Relaxed surfaces of LiBr (Fm-3m)

Miller indices refer to the conventional cell with roughly a = 5.5 Å. A slab's termination, or an adsorbate's site, needn't be the most stable one. Unless it was free, the lattice is the bulk crystal's, which may come from another functional.

A (100) slab (3 Br and 3 Li atoms), relaxed in r2SCAN:
6
Lattice="3.875 0 0 0 3.875 0 0 0 19.5401" pbc="T T F"
Br 1.937 1.937 6.982
Li 0 0 7.175
Br 0 0 9.77
Li 1.937 1.937 9.77
Li 0 0 12.365
Br 1.937 1.937 12.558
